Relaxed structures: Al3Ca on amorphous ZrO2

The learned potential PET-MAD made the oxide and the electrode by melting and quenching. DFT then relaxed the atoms toward forces of 0.1 eV/Å.

A periodic stack of oxide and electrode (Al39Ca13O84Zr42), relaxed in r2SCAN:
178
Lattice="10.5 0 0 0 10.5 0 0 0 25.6781" pbc="T T T"
Zr 1.086 6.185 0.274
Zr 9.4 9.511 0.67
Zr 10.053 2.523 0.796
O 8.123 7.731 0.797
Zr 6.764 1.227 0.854
O 0.475 4.413 1.043
O 3.425 0.534 1.1
O 5.235 2.902 1.09
O 0.278 0.572 1.207
O 0.262 7.919 1.21
O 7.984 2.979 1.341
O 5.01 8.25 1.305
O 7.633 10.002 1.679
Zr 6.699 4.541 1.787
O 4.821 5.695 1.793
O 2.614 2.92 1.918
O 2.109 6.158 2.146
Zr 6.957 8.095 2.339
O 2.609 8.838 2.421
Zr 1.933 0.254 2.451
O 5.881 1.122 2.767
O 7.588 6.053 2.811
O 10.362 2.726 2.914
Zr 3.897 7.228 2.855
Zr 4.327 2.612 3.139
Zr 1.297 4.265 3.069
Zr 0.898 7.723 3.253
O 10.457 5.861 3.531
O 0.436 9.736 3.54
O 5.92 3.925 3.625
O 8.439 8.32 3.737
O 8.627 0.838 3.941
O 2.95 1.15 3.945
O 5.578 7.59 3.955
O 3.125 4.128 4.121
Zr 8.748 6.321 4.511
O 2.521 7.25 4.457
Zr 6.654 0.742 4.615
Zr 9.507 2.551 4.864
O 8.36 4.356 4.956
Zr 9.505 9.729 5.036
O 5.077 9.954 5.043
O 5.065 2.11 5.147
O 0.753 3.681 5.104
O 10.47 7.813 5.315
Zr 6.31 3.793 5.688
Zr 3.589 0.6 5.938
O 7.533 2.145 5.855
O 7.561 9.787 5.879
Zr 5.905 8.322 6.003
O 10.021 0.916 6.126
Zr 2.597 3.989 6.107
O 7.498 6.857 6.127
O 2.143 9.752 6.286
Zr 2.094 7.675 6.426
O 4.642 4.476 6.518
O 4.137 7.672 6.639
O 2.58 2.117 6.852
O 2.224 5.707 7.042
Ca 0.994 0.494 7.833
Ca 7.931 0.932 7.768
Al 7.699 6.829 7.968
Ca 4.33 5.993 8.211
Al 4.99 0.564 8.635
Al 7.833 4.202 8.628
Al 6.215 8.686 9.127
Al 10.211 3.07 9.209
Al 1.146 7.864 9.347
Al 8.991 8.717 9.521
Al 3.335 9.381 9.723
Al 5.802 2.977 9.911
Ca 2.656 2.23 10.348
Al 9.54 0.701 10.41
Al 4.732 7.604 10.998
Al 8.182 2.986 11.089
Ca 7.408 6.197 11.11
Al 4.362 4.897 11.173
Al 10.473 4.674 11.271
Al 1.061 9.717 11.386
Ca 6.288 0.152 11.587
Al 10.172 7.373 11.573
Al 2.255 6.721 11.782
Al 3.426 9.294 12.5
Al 9.056 9.618 12.825
Ca 0.244 1.96 12.89
Al 5.802 3.3 12.884
Al 2.727 4 13.002
Al 3.434 1.364 13.326
Al 8.462 4.261 13.485
Al 0.563 5.284 13.913
Al 8.724 6.979 13.913
Ca 4.649 6.38 14.038
Al 6.718 8.89 14.228
Ca 1.107 8.575 14.387
Al 5.914 1.161 14.801
Al 8.66 0.828 15.033
Al 3.995 9.786 15.044
Al 4.187 3.181 15.354
Al 1.933 1.64 15.578
Al 10.026 3.181 15.56
Al 8.978 8.8 16.102
Al 7.16 6.869 16.212
Al 9.739 6.013 16.256
Ca 7.117 3.573 16.43
Al 3.252 7.769 16.654
Ca 2.013 4.765 16.826
Al 4.93 5.92 17.026
Al 2.348 10.195 17.335
Ca 5.989 9.547 17.399
Al 0.729 7.939 17.461
Ca 10.113 1.359 18.178
O 6.682 3.406 18.62
O 4.735 5.454 18.802
O 5.581 0.421 19.142
O 1.897 4.976 19.236
O 8.439 5.506 19.281
O 0.929 7.514 19.304
O 3.457 2.3 19.387
Zr 6.684 6.641 19.361
O 7.068 8.609 19.374
Zr 10.449 5.684 19.528
O 8.294 1.508 19.566
Zr 5.031 3.538 19.742
O 10.306 3.5 19.674
Zr 3.253 6.739 19.854
Zr 3.794 0.288 20.069
O 1.201 1.022 20.127
Zr 8.186 3.483 20.053
Zr 0.896 9.486 20.076
Zr 7.225 10.443 20.299
Zr 1.801 3.056 20.424
O 2.917 8.954 20.378
O 9.335 9.625 20.472
O 5.128 7.192 20.666
O 6.508 4.798 20.842
O 3.554 4.323 21.053
O 5.82 2.438 21.397
O 10.217 5.828 21.471
O 5.467 10.06 21.608
O 3.203 1.164 21.922
O 2.806 6.713 21.894
O 8.586 3.332 22.082
O 0.706 8.806 22.115
O 7.768 0.365 22.346
O 1.385 3.487 22.407
Zr 5.514 8.07 22.459
Zr 9.245 9.391 22.499
O 7.583 8.076 22.555
Zr 6.281 4.217 22.798
Zr 5.178 1.226 23.033
Zr 3.002 4.827 22.964
O 10.266 0.685 23.087
Zr 9.922 4.898 23.223
O 7.865 5.428 23.299
O 4.956 5.801 23.271
Zr 2.104 7.998 23.335
O 3.923 8.959 23.345
Zr 1.744 1.049 23.494
Zr 8.621 1.863 23.533
O 4.353 3.274 23.537
O 1.372 5.967 23.825
O 6.694 2.441 23.972
O 3.668 1.061 24.403
O 9.659 3.298 24.534
O 5.878 7.79 24.537
O 9.241 8.825 24.485
O 1.848 9.781 24.482
Zr 7.88 7.068 24.572
O 9.724 6.132 24.878
O 5.78 0.137 25.104
O 1.499 2.272 25.077
O 3.203 4.81 25.246
O 2.949 7.509 25.31
O 8.659 0.979 25.493
Zr 4.741 6.309 25.494
Zr 3.955 9.593 25.464
O 6.652 5.502 25.649
Zr 3.402 2.752 25.668

A periodic stack of oxide and electrode (Al39Ca13O84Zr42), relaxed in r2SCAN:
178
Lattice="10.5 0 0 0 10.5 0 0 0 26.078" pbc="T T T"
Zr 6.913 5.532 0.161
Zr 1.981 3.09 0.298
O 2.969 1.252 0.381
Zr 9.343 3.281 0.817
O 0.554 4.661 1.004
O 3.002 6.531 1.184
Zr 9.192 8.883 1.2
O 0.402 2.101 1.374
O 0.21 7.253 1.405
Zr 2.102 8.464 1.635
O 5.826 1.39 1.794
O 3.405 3.489 1.763
O 8.67 5.205 1.792
O 0.537 9.726 1.847
O 7.841 2.822 2.033
O 5.939 5.058 1.973
O 8.719 0.236 2.152
O 3.532 9.916 2.308
Zr 3.864 1.454 2.402
Zr 3.922 5.373 2.635
O 8.241 7.998 2.627
Zr 0.059 5.75 2.859
Zr 0.167 0.846 3.058
Zr 7.441 4.513 3.317
Zr 7.37 1.058 3.389
O 2.042 1.558 3.469
O 6.173 9.779 3.464
O 1.89 5.106 3.601
O 4.822 7.004 3.602
O 2.402 7.992 3.566
O 9.282 1.956 3.992
Zr 4.335 8.964 3.973
O 9.393 4.676 4.265
O 10.445 7.16 4.33
O 4.416 1.296 4.428
Zr 7.442 8.406 4.407
O 6.9 2.889 4.489
O 4.367 4.567 4.505
O 7.255 6.134 4.718
O 8.239 10.228 4.887
O 0.55 0.104 5.063
Zr 2.402 1.104 5.494
Zr 2.29 4.529 5.541
Zr 1.624 7.67 5.464
O 5.678 8.304 5.594
O 3.172 9.595 5.556
O 0.928 2.926 5.679
Zr 5.27 6.226 5.685
Zr 9.478 2.788 5.833
Zr 5.322 2.775 5.875
Zr 9.246 6.066 5.951
O 3.211 6.458 5.98
O 8.665 8.05 6.085
O 3.3 2.872 6.223
O 0.773 5.771 6.273
Zr 9.626 9.851 6.473
O 5.689 4.577 6.788
O 8.688 4.335 6.858
O 9.127 1.261 7.042
O 6.082 1.403 6.981
O 0.772 8.66 6.956
Ca 5.049 9.879 7.116
Ca 7.093 4.783 8.498
Al 7.487 7.906 8.517
Al 2.797 1.324 8.716
Ca 7.544 1.081 8.769
Ca 1.866 8.825 8.97
Al 4.885 7.6 9.495
Al 0.454 1.109 10.102
Al 9.367 9.188 10.064
Al 4.69 2.571 10.184
Al 4.591 10.175 10.153
Al 2.08 3.403 10.518
Al 9.582 3.37 10.645
Al 3.169 5.843 10.749
Al 8.62 6.607 10.736
Al 0.774 7.141 11.232
Al 6.954 3.288 11.256
Al 6.829 8.798 11.272
Al 5.98 6.074 11.41
Al 2.834 0.915 11.59
Al 8.741 0.832 11.675
Al 5.942 0.813 12.115
Al 0.7 9.783 12.139
Al 9.963 5.193 12.548
Ca 3.709 8.479 12.647
Ca 4.487 3.7 13.183
Al 2.048 5.72 13.327
Ca 0.831 2.364 13.435
Al 0.146 7.578 13.937
Al 8.902 10.046 13.939
Ca 7.44 7.022 14.217
Ca 7.899 2.884 14.376
Al 5.191 0.549 14.754
Al 1.29 9.98 14.805
Al 4.161 6.491 15.039
Al 10.42 4.869 15.105
Al 2.603 4.424 15.589
Al 3.699 9.16 15.786
Al 9.787 0.965 16.106
Al 5.895 4.79 16.114
Al 9.7 8.859 16.131
Al 4.345 2.565 16.25
Al 7.116 9.855 16.388
Al 8.466 5.003 16.804
Ca 1.457 7.005 16.828
Al 5.561 7.542 17.014
Al 1.26 10.136 17.52
Ca 0.855 3.046 17.552
Al 4.691 0.265 17.671
Al 8.228 7.508 17.674
Ca 7.375 2.241 18.024
O 4.953 7.757 18.716
O 1.746 7.191 19.119
O 8.468 8.504 19.239
O 3.722 4.355 19.338
O 1.012 4.127 19.492
Ca 5.644 5.552 19.492
O 5.935 2.935 19.595
Zr 3.259 8.778 19.632
Zr 6.478 9.015 19.628
Zr 10.467 8.468 19.839
O 8.59 3.007 19.897
Zr 2.374 5.555 20.166
Zr 4.028 2.61 20.274
O 2.74 1.039 20.379
O 9.615 6.305 20.479
Zr 9.903 4.312 20.596
O 10.248 10.406 20.585
O 3.89 6.737 20.792
O 7.071 0.095 20.902
O 6.658 7.254 20.953
O 4.795 9.19 21.143
Zr 7.052 3.003 21.271
O 1.67 8.79 21.302
Zr 1.612 0.27 21.821
O 3.102 3.596 21.928
O 5.795 4.524 21.85
O 5.263 2.012 21.98
O 1.428 5.794 21.961
Zr 8.337 6.662 22.144
O 9.537 8.378 22.123
O 8.359 4.493 22.185
Zr 8.941 10.469 22.173
O 0.199 3.326 22.269
Zr 4.979 7.228 22.41
Zr 5.613 0.036 22.49
O 8.117 1.891 22.675
O 0.079 0.562 23.118
Zr 0.92 7.565 23.102
O 3.197 0.301 23.189
Zr 1.744 4.238 23.297
O 2.888 7.747 23.424
O 7.342 9.816 23.383
O 9.877 6.113 23.537
O 6.871 6.971 23.522
Zr 4.899 3.656 23.555
O 4.278 5.673 23.666
Zr 9.194 3.242 23.763
O 5.041 8.896 23.771
O 5.449 1.365 24.504
O 3.125 3.414 24.672
O 0.484 3.262 24.838
O 1.685 5.802 24.775
O 0.291 8.092 24.947
Zr 6.775 8.515 24.978
O 6.137 4.12 25.071
Zr 3.811 10.471 25.091
Zr 3.476 6.869 25.186
O 8.459 2.118 25.429
O 8.756 4.664 25.356
Zr 10.241 6.224 25.606
O 5.509 6.944 25.862
O 2.966 8.787 25.888
O 8.046 9.879 25.912
O 8.26 7.246 25.979
O 5.556 9.868 26.043
Zr 6.788 1.04 26.069

A periodic stack of oxide and electrode (Al39Ca13O84Zr42), relaxed in r2SCAN:
178
Lattice="10.5 0 0 0 10.5 0 0 0 26.0563" pbc="T T T"
Zr 7.579 2.632 0.16
O 9.428 3.629 0.283
Zr 3.866 4.285 0.286
Zr 7.276 9.728 0.373
O 1.5 8.299 0.532
O 8.427 0.901 0.85
O 0.609 1.327 0.955
O 9.256 9.033 0.96
O 7.49 6.382 1.228
O 2.982 0.128 1.371
O 5.73 0.521 1.406
O 10.288 6.183 1.478
O 1.274 3.758 1.826
O 3.601 5.664 1.82
Zr 5.397 6.85 1.764
O 4.26 8.467 1.874
O 7.328 3.365 2.008
O 3.987 3.152 2.102
O 6.883 8.691 2.151
Zr 2.278 1.894 2.293
Zr 9.582 4.246 2.313
Zr 9.874 0.282 2.405
Zr 8.818 7.503 2.445
Zr 2.059 8.924 2.436
Zr 5.744 2.501 3.05
O 9.826 2.378 3.165
O 0.014 8.678 3.225
Zr 5.173 9.869 3.186
Zr 2.255 5.059 3.308
O 1.375 0.307 3.388
O 8.567 5.585 3.427
O 4.066 1.113 3.65
O 2.137 7.051 3.589
O 5.667 6.509 3.687
O 6.666 0.886 3.789
O 0.307 4.74 4.105
O 3.468 9.226 4.232
O 2.095 2.719 4.282
O 9.108 0.039 4.353
O 5.885 3.617 4.613
O 8.465 7.71 4.649
O 6.081 9.248 5.039
Zr 0.131 2.7 5.068
Zr 2.594 0.496 5.177
O 2.972 5.196 5.192
Zr 9.332 5.806 5.292
Zr 6.307 7.231 5.335
Zr 10.29 9.07 5.351
Zr 7.466 0.126 5.517
Zr 2.664 7.348 5.605
O 8.918 3.713 5.703
O 0.339 7.066 5.76
O 0.603 0.937 5.959
O 1.761 9.184 5.976
Zr 6.892 3.696 6.298
O 7.379 5.767 6.271
O 4.574 7.144 6.341
O 3.474 1.676 6.565
O 6.832 1.656 6.601
Zr 3.04 3.705 6.586
O 8.821 9.512 6.733
O 1.074 3.473 6.758
O 5.065 3.94 7.29
Ca 5.145 1.705 8.207
Ca 0.468 1.879 8.274
Ca 5.034 5.962 8.403
Al 9.095 9.161 8.506
Al 1.819 6.423 8.693
Al 8.137 3.393 9.321
Al 6.534 8.861 9.307
Al 1.16 9.305 9.271
Al 8.183 6.704 9.625
Al 3.762 8.7 9.568
Al 2.537 3.86 9.927
Al 7.893 0.683 10.016
Al 10.4 4.857 9.987
Al 2.733 0.894 10.211
Al 5.123 0.076 10.957
Al 3.161 6.384 10.972
Al 6.769 4.668 11.107
Al 0.609 7.435 11.06
Al 8.666 8.854 11.291
Al 9.022 3.347 11.826
Ca 0.387 0.446 12.02
Ca 5.891 7.551 11.998
Al 4.327 4.259 12.157
Al 3.021 9.034 12.216
Al 9.011 6.106 12.269
Al 3.707 1.372 12.867
Ca 1.226 4.472 12.871
Ca 7.181 0.783 13.075
Al 3.613 6.627 13.73
Al 0.626 7.835 13.736
Al 8.332 8.183 13.904
Al 9.716 2.414 14.223
Ca 6.862 4.595 14.411
Al 1.808 1.812 14.719
Al 3.547 3.984 14.88
Al 9.898 10.236 14.889
Al 6.041 7.573 15.184
Al 5.202 1.85 15.288
Ca 3.442 9.515 15.253
Al 1.645 6.102 15.54
Al 7.884 1.985 15.911
Al 7.314 9.752 15.873
Al 4.188 6.226 16.417
Al 3.193 1.662 17.004
Ca 9.712 7.684 16.975
Ca 0.352 3.222 17.278
Al 9.237 0.27 17.468
Al 2.292 7.665 17.721
Al 1.38 10.294 17.671
Al 3.644 4.104 17.802
Ca 6.283 1.044 18.445
Ca 5.988 7.482 18.523
O 1.26 6.648 18.91
O 9.117 7.74 19.201
O 6.501 9.478 19.346
O 0.186 2.897 19.604
O 3.759 4.417 19.597
O 1.488 10.289 19.631
O 4.344 0.989 19.749
O 6.544 3.11 19.684
Zr 10.377 0.916 19.929
Zr 3.386 9.68 19.978
Zr 3.039 6.343 20.158
O 6.69 6.262 20.422
O 4.484 7.921 20.365
Zr 8.107 9.152 20.357
Zr 10.474 6.896 20.49
Zr 4.665 2.758 20.647
O 9.423 5.17 20.694
Zr 7.46 4.398 20.866
O 1.826 7.959 21.257
O 8.935 0.242 21.373
O 1.439 5.335 21.395
Zr 0.203 3.672 21.467
O 9.371 8.015 21.788
O 0.575 1.554 21.879
O 3.123 2.938 22.015
O 3.969 5.928 21.992
Zr 5.669 7.089 22.046
O 3.159 10.351 22.041
O 5.748 1.49 22.059
O 8.805 3.096 22.105
O 5.898 4.091 22.063
O 6.78 9.025 22.2
Zr 5.267 10.225 23.038
Zr 9.103 1.237 23.149
Zr 2.205 1.459 23.186
Zr 2.66 4.938 23.249
O 7.179 6.515 23.245
O 4.363 8.358 23.189
Zr 2.298 8.562 23.17
O 1.101 3.551 23.526
Zr 5.751 2.897 23.699
Zr 8.769 8.109 23.714
O 4.2 1.407 23.993
O 2.225 6.74 24.039
O 7.428 1.647 24.241
O 0.366 8.377 24.219
O 4.188 4.199 24.261
O 8.945 10.029 24.411
O 0.248 1.409 24.458
O 2.243 10.227 24.515
O 7.201 4.079 24.742
O 9.364 6.408 24.824
O 5.631 10.103 25.049
O 7.282 8.104 25.218
Zr 7.283 5.991 25.296
O 1.883 4.89 25.601
Zr 0.793 3.051 25.73
Zr 0.712 6.704 25.664
Zr 0.4 10.012 25.738
Zr 4.271 0.821 26.018
O 2.745 2.399 25.99
O 5.439 2.654 25.959
O 5.33 5.765 26.038

A periodic stack of oxide and electrode (Al39Ca13O84Zr42), relaxed in r2SCAN:
178
Lattice="10.5 0 0 0 10.5 0 0 0 26.0405" pbc="T T T"
Zr 6.785 8.974 0.107
Zr 7.334 5.612 0.208
O 8.095 3.527 0.287
O 5.559 4.268 0.26
O 2.103 5.769 0.257
Zr 6.459 2.223 0.423
O 7.53 0.351 0.525
Zr 3.546 9.627 0.463
Zr 4.099 5.899 0.685
O 10.006 1.772 1.146
O 0.084 4.237 1.165
O 8.036 7.626 1.158
O 10.009 9.515 1.41
O 2.292 0.141 1.534
O 3.388 7.816 1.581
O 4.92 1.75 1.766
O 0.152 7.061 1.9
O 5.39 9.396 1.904
O 3.186 4.471 2.143
O 7.911 5.085 2.175
Zr 1.283 5.399 2.176
O 5.383 6.356 2.317
Zr 0.597 0.565 2.438
O 7.321 2.197 2.433
Zr 9.053 3.318 2.371
Zr 6.364 0.432 3.099
Zr 3.723 2.724 3.079
Zr 9.401 8.281 3.089
O 8.139 9.935 3.349
O 1.882 1.97 3.427
Zr 4.417 7.992 3.377
O 9.846 1.925 3.735
O 10.461 4.493 3.722
Zr 6.665 5.523 3.66
O 5.2 4.003 4.032
O 0.155 9.748 4.008
O 2.814 6.637 4.063
O 8.008 7.069 4.144
O 4.847 1.382 4.359
O 5.772 9.337 4.464
O 0.047 7.184 4.777
O 3.204 9.127 4.841
O 7.809 4.248 4.88
O 5.407 6.755 4.909
Zr 0.779 2.989 5.009
Zr 9.126 0.388 5.094
O 7.315 1.294 5.117
O 2.739 3.704 5.053
Zr 3.89 5.318 5.463
Zr 9.323 5.653 5.499
Zr 6.038 2.807 5.551
Zr 1.799 7.837 5.599
Zr 7.014 8.111 5.928
Zr 4.552 10.296 6.019
O 8.569 9.29 6.113
O 0 1.477 6.177
O 0.174 4.472 6.364
O 5.346 4.449 6.632
O 2.724 6.369 6.674
O 7.893 6.417 6.723
O 4.906 1.702 6.903
O 5.689 9.08 7.024
Ca 1.513 5.176 8.169
Al 3.78 1.968 8.329
Ca 6.765 5.156 8.335
Ca 0.049 1.022 8.358
Al 0.76 8.255 8.599
Al 3 9.797 8.604
Al 9.64 3.681 9.942
Al 9.643 6.412 9.912
Al 7.356 2.331 10.04
Al 1.834 2.863 10.241
Al 4.936 8.596 10.219
Al 7.371 10.154 10.395
Al 4.763 0.762 10.533
Al 4.854 3.426 10.465
Al 7.294 7.356 10.514
Al 2.378 7.583 10.732
Al 9.833 9.132 10.697
Al 1.753 0.177 10.802
Al 4.769 6.055 11.143
Al 9.687 1.454 11.485
Al 0.99 5.232 11.502
Ca 7.475 4.659 12.179
Al 3.651 9.761 12.42
Al 9.49 7.139 12.564
Ca 2.995 3.258 13.022
Ca 6.411 1.466 13.126
Ca 6.678 8.477 13.258
Al 2.274 6.59 13.479
Ca 0.751 9.763 13.674
Al 4.938 5.801 14.081
Al 9.834 1.996 14.236
Ca 10.477 4.977 14.727
Al 3.835 8.384 14.696
Al 3.579 0.778 14.938
Al 7.576 5.979 14.959
Al 8.312 0.02 15.137
Al 5.069 3.188 15.401
Al 9.191 8.036 15.412
Al 7.889 3.275 15.535
Al 1.643 2.508 15.711
Al 5.783 10.198 15.814
Al 1.293 7.576 15.912
Al 5.805 7.483 16.216
Ca 3.195 5.328 16.754
Al 3.01 9.361 16.906
Ca 0.074 10.333 17.248
Al 10.07 3.028 17.288
Al 7.861 1.434 17.519
Al 7.616 9.197 17.571
Ca 8.868 6.091 17.943
Ca 4.35 1.765 18.18
Al 5.076 9.132 18.547
O 6.829 2.115 18.975
O 10.146 3.729 19.034
O 7.03 5.731 19.433
O 4.672 7.703 19.579
O 0.257 10.322 19.552
O 2.441 1.661 19.713
O 4.707 3.687 19.693
O 4.85 0.055 19.794
O 10.115 6.731 19.821
Zr 0.016 1.789 19.978
Zr 6.961 0.257 20.095
Zr 6.722 3.848 20.118
O 2.266 5.274 20.244
Zr 6.647 7.433 20.444
Zr 10.324 8.611 20.52
O 2.001 8.52 20.648
Zr 0.091 4.93 20.723
Zr 3.087 3.338 20.847
Zr 3.271 6.934 20.844
O 8.192 9.129 20.793
O 8.716 1.594 20.943
Zr 2.959 10.469 20.854
O 8.586 4.551 21.269
O 0.988 3.072 21.382
O 5.15 6.726 21.831
O 6.27 3.349 22.023
O 3.718 1.576 22.051
O 6.615 0.317 22.197
O 1.498 0.264 22.291
O 7.736 7.177 22.319
O 10.201 8.739 22.502
O 3.981 9.388 22.477
O 3.439 4.233 22.6
O 0.191 5.592 22.619
Zr 7.94 2.095 22.846
O 2.743 7.102 22.802
Zr 8.102 9.22 22.918
Zr 8.629 5.531 23.146
O 8.816 0.467 23.645
Zr 1.724 9.004 23.598
Zr 4.888 0.464 23.653
Zr 2.088 1.923 23.657
O 9.04 3.529 23.689
Zr 4.782 7.484 23.743
Zr 5.135 3.917 23.812
O 6.231 8.967 23.977
O 6.802 5.192 24.136
Zr 1.933 5.618 24.115
O 6.416 2.112 24.314
O 1.369 3.745 24.417
O 2.873 0.151 24.494
O 3.97 2.381 24.492
O 0.825 7.208 24.526
O 4.057 5.617 24.586
O 0.516 1.476 24.796
O 3.359 8.258 24.958
O 8.568 8.814 25.001
O 9.066 5.987 25.217
O 0.631 9.454 25.238
Zr 10.059 3.183 25.438
Zr 9.525 0.289 25.643
O 5.183 10.491 25.636
O 5.746 7.119 25.788
Zr 10.095 7.775 26.015

A periodic stack of oxide and electrode (Al39Ca13O84Zr42), relaxed in r2SCAN:
178
Lattice="10.5 0 0 0 10.5 0 0 0 25.8212" pbc="T T T"
Zr 2.081 2.445 0.206
Zr 9.613 0.121 0.314
Zr 1.995 8.021 0.32
Zr 9.832 5.577 0.528
O 0.383 9.065 0.514
Zr 7.549 2.846 0.611
O 3.208 4.064 0.651
O 5.941 9.832 0.921
O 3.607 1.203 1.023
O 0.585 3.866 0.998
O 3.671 6.577 0.976
O 1.074 6.409 1.1
O 0.819 1.107 1.321
O 6.299 7.195 1.422
O 3.045 9.133 1.627
O 8.607 4.301 1.672
O 5.854 4.446 1.657
O 8.688 1.432 1.807
O 8.559 9.414 1.815
O 6.205 1.89 1.854
O 9.128 6.743 2.072
Zr 2.193 4.969 2.197
Zr 4.489 7.8 2.387
Zr 7.044 0.088 2.519
Zr 2.491 0.503 2.592
Zr 7.336 5.792 2.632
Zr 10.463 2.653 2.671
Zr 5.456 3.155 3.304
Zr 9.502 8.326 3.353
O 3.662 4.261 3.524
O 0.662 4.352 3.643
O 2.936 6.853 3.567
O 5.653 9.239 3.571
O 3.936 1.695 3.745
O 5.538 6.632 3.775
O 0.596 9.59 3.752
O 1.433 1.717 3.962
O 6.989 4.271 4.072
O 3.146 9.759 4.233
O 6.378 1.255 4.282
O 8.082 6.963 4.268
O 9.277 1.568 4.497
O 8.148 9.518 4.464
O 0.263 7.096 4.657
Zr 6.606 8.036 5.029
Zr 4.684 0.229 5.071
Zr 4.118 5.829 5.143
Zr 1.895 8.297 5.086
Zr 2.814 2.934 5.262
Zr 0.392 0.764 5.487
Zr 0.287 5.273 5.593
O 4.862 3.887 5.687
Zr 7.82 0.818 5.783
O 2.356 4.901 5.762
O 3.667 7.629 6.038
O 9.04 4.487 6.223
O 6.167 9.775 6.238
O 1.056 2.529 6.315
Zr 7.012 4.401 6.272
O 6.057 6.403 6.283
O 3.765 1.441 6.364
O 1.187 9.607 6.407
O 7.023 2.39 6.747
O 9.43 0.579 6.96
Ca 9.936 3.058 8.034
Ca 4.962 7.703 7.975
Ca 5.049 2.154 8.129
Ca 10.461 9.491 8.308
Al 0.671 6.111 8.466
Al 6.921 4.702 9.26
Al 1.648 1.206 9.954
Al 2.566 3.639 10.087
Al 2.901 6.426 10.073
Al 2.859 9.449 10.222
Al 8.672 6.411 10.326
Al 9.407 1.134 10.526
Al 0.643 7.682 10.65
Al 5.494 9.573 10.62
Al 8.333 9.151 10.789
Al 6.743 1.441 10.859
Al 5.247 3.574 10.935
Al 5.573 6.429 10.882
Al 0.546 5.136 11.203
Al 8.567 3.667 11.385
Al 0.576 10.002 11.88
Al 0.643 2.601 12.078
Al 3.478 4.895 12.351
Ca 3.709 1.166 12.596
Al 6.604 8.174 12.66
Ca 3.179 8.051 12.945
Ca 9.559 7.112 13.339
Ca 6.429 4.8 13.74
Ca 8.367 0.597 13.754
Al 1.243 5.015 13.961
Al 9.443 3.735 14.406
Al 0.886 9.918 14.491
Al 5.452 9.705 14.625
Al 3.579 3.463 14.726
Al 1.138 2.188 14.765
Al 3.516 5.948 15.159
Al 7.348 7.822 15.155
Al 5.646 1.863 15.26
Al 1.169 7.463 15.588
Al 3.151 9.603 15.886
Al 9.327 9.202 16.052
Al 7.99 2.578 16.272
Al 8.27 5.299 16.305
Al 5.092 7.712 16.424
Al 3.201 1.69 16.566
Ca 1.315 4.407 17.022
Ca 5.064 4.393 17.331
Al 9.854 7.005 17.457
Ca 0.288 0.883 17.552
Al 2.834 7.136 17.587
Ca 6.646 10.359 17.579
Al 7.135 7.098 17.944
O 1.878 0.595 19.21
O 10.204 6.686 19.222
O 1.484 4.299 19.368
O 2.721 7.668 19.361
O 10.243 2.185 19.482
O 7.012 0.808 19.594
O 4.7 4.654 19.636
O 6.985 6.56 19.74
O 8.222 4.019 19.876
O 5 9.635 19.894
Zr 2.898 9.578 20.033
Zr 2.98 5.671 20.108
Zr 10.074 4.819 20.172
Zr 8.386 2.002 20.263
Zr 1.651 2.339 20.286
Zr 6.437 4.819 20.583
Zr 6.387 8.29 20.769
O 3.608 1.586 20.884
O 8.478 8.766 20.858
Zr 10.206 7.802 20.954
O 1.05 9.302 20.973
Zr 5.491 0.835 21.064
O 6.478 2.706 21.279
O 1.29 6.235 21.363
O 4.763 7.138 21.465
O 0.151 3.634 21.726
O 2.744 3.977 21.723
O 9.185 6.027 21.676
O 8.88 1.071 22.044
O 3.316 9.463 22.082
O 6.528 9.917 22.071
O 1.379 1.371 22.174
O 6.437 5.081 22.523
Zr 3.215 2.327 22.911
O 10.222 8.529 22.94
Zr 8.471 9.626 22.914
Zr 1.388 9.871 22.966
O 5.057 1.397 23.07
Zr 1.428 5.098 23.075
O 8.403 3.535 23.157
O 7.422 7.738 23.153
Zr 4.095 7.752 23.308
Zr 10.03 2.329 23.372
Zr 6.374 3.089 23.423
Zr 8.196 5.789 23.487
O 2.905 6.128 23.901
O 10.396 0.339 24.112
O 1.474 3.207 24.098
O 4.454 3.667 24.129
O 10.241 5.399 24.263
O 2.362 8.618 24.274
O 5.104 9.21 24.432
O 2.882 1.003 24.492
O 5.408 6.744 24.632
O 8.098 9.702 24.923
O 6.506 1.718 25.035
O 6.865 4.37 25.068
Zr 4.866 0.514 25.274
O 9.233 2.21 25.317
O 8.283 6.659 25.375
Zr 6.774 8.165 25.431
Zr 4.852 5.078 25.636
